Relaxed structures: Pm-3m TiRe(110) on P-43m Cu3VSe4(110)

3 cells of TiRe(110) on 1 of Cu3VSe4(110), with [1-11] along [001]; the film is strained by +3.4% and +3.4% in the plane and −3.3% along its normal. The learned potential PET-MAD placed the film on the substrate, for up to three pairs of terminations. DFT then relaxed up to 6 Å on each side of the interface, with the rest of the substrate held and the rest of the film rigid, and the same atoms of each slab alone.

The interface (18 Cu, 18 Re, 24 Se, 18 Ti and 6 V atoms), relaxed in r2SCAN+rVV10:
84
Lattice="5.5464 0 0 0 7.8438 0 0 0 48" pbc="T T F"
Se 4.11 0.018 6.559
Cu 3.091 2.006 7.02
Se 1.463 5.954 8.417
Cu 5.542 0.001 8.467
Se 1.378 1.976 8.543
V 2.76 7.822 8.494
Cu 2.732 5.874 10.431
Se 4.127 7.818 10.402
Cu 2.793 1.952 10.463
Se 4.128 3.928 10.497
Se 1.415 2.002 12.413
Cu 0 3.922 12.413
V 2.773 3.922 12.413
Se 1.415 5.842 12.413
Se 4.131 3.922 14.334
Se 4.131 0 14.415
Cu 2.773 1.961 14.374
Cu 2.773 5.883 14.374
Cu 0 0 16.335
V 2.773 0 16.335
Se 1.415 1.92 16.335
Se 1.415 5.923 16.335
Se 4.131 0 18.256
Cu 2.773 1.961 18.296
Se 4.131 3.922 18.337
Cu 2.773 5.883 18.296
Se 1.415 2.002 20.257
Cu 0 3.922 20.257
V 2.773 3.922 20.257
Se 1.415 5.842 20.257
Cu 2.773 1.961 22.218
Se 4.131 3.922 22.178
Cu 2.773 5.883 22.218
Se 4.131 0 22.259
Cu 0 0 24.179
V 2.773 0 24.179
Se 1.415 1.92 24.179
Se 1.415 5.923 24.179
Cu 2.922 1.992 26.026
Se 4.126 7.815 26.043
Cu 2.599 5.907 26.235
Se 3.801 3.943 27.008
Se 0.986 6.413 27.958
Cu 3.254 2.403 28.915
Cu 5.275 4.603 28.88
V 2.55 4.983 28.939
Se 0.767 2.129 28.974
Se 3.822 7.79 29.111
Re 1.573 3.651 30.815
Ti 0.618 6.226 30.848
Re 5.179 1.021 30.887
Re 3.368 6.178 30.911
Ti 2.383 1.001 30.986
Ti 4.299 3.601 31.021
Re 3.354 2.298 33.023
Re 5.223 4.928 32.993
Re 1.497 7.528 32.993
Ti 0.585 2.314 33.094
Ti 2.433 4.913 33.093
Ti 4.281 7.534 33.085
Ti 0.59 6.227 35.147
Ti 2.435 0.992 35.153
Re 5.21 0.997 35.167
Re 1.509 3.609 35.173
Ti 4.283 3.616 35.163
Re 3.361 6.228 35.169
Ti 0.586 2.303 37.27
Re 3.361 2.304 37.261
Ti 2.435 4.918 37.27
Re 5.21 4.918 37.261
Re 1.513 7.533 37.261
Ti 4.284 7.532 37.27
Ti 2.434 0.999 39.364
Re 5.209 0.998 39.424
Re 1.511 3.613 39.424
Ti 4.283 3.613 39.364
Ti 0.585 6.228 39.364
Re 3.36 6.227 39.424
Re 3.358 2.305 41.391
Re 5.207 4.919 41.391
Re 1.509 7.534 41.391
Ti 0.585 2.309 41.462
Ti 2.434 4.923 41.462
Ti 4.282 7.538 41.462

The strained slab of Pm-3m TiRe(110) alone (18 Re and 18 Ti atoms), relaxed in r2SCAN+rVV10:
36
Lattice="5.5464 0 0 0 7.8438 0 0 0 24" pbc="T T F"
Ti 2.564 0.901 6.782
Re 5.4 1.138 6.771
Re 1.331 3.433 6.772
Ti 4.16 3.656 6.781
Ti 0.582 6.205 6.764
Re 3.352 6.194 6.775
Re 3.361 2.28 8.795
Ti 2.42 4.903 8.834
Re 5.206 4.903 8.806
Re 1.514 7.503 8.806
Ti 4.299 7.502 8.834
Ti 0.588 2.281 8.88
Re 3.361 6.203 10.943
Ti 2.442 0.969 10.956
Re 5.211 0.968 10.958
Re 1.509 3.594 10.96
Ti 4.279 3.593 10.956
Ti 0.587 6.203 10.96
Ti 0.585 2.281 13.069
Re 3.36 2.281 13.06
Ti 2.434 4.895 13.069
Re 5.209 4.896 13.06
Re 1.512 7.511 13.06
Ti 4.283 7.51 13.069
Ti 2.433 0.977 15.163
Re 5.208 0.976 15.223
Re 1.51 3.591 15.223
Ti 4.282 3.591 15.163
Ti 0.584 6.206 15.163
Re 3.359 6.205 15.223
Re 3.357 2.283 17.191
Re 5.206 4.897 17.191
Re 1.508 7.512 17.191
Ti 0.584 2.286 17.261
Ti 2.433 4.901 17.261
Ti 4.282 7.516 17.261
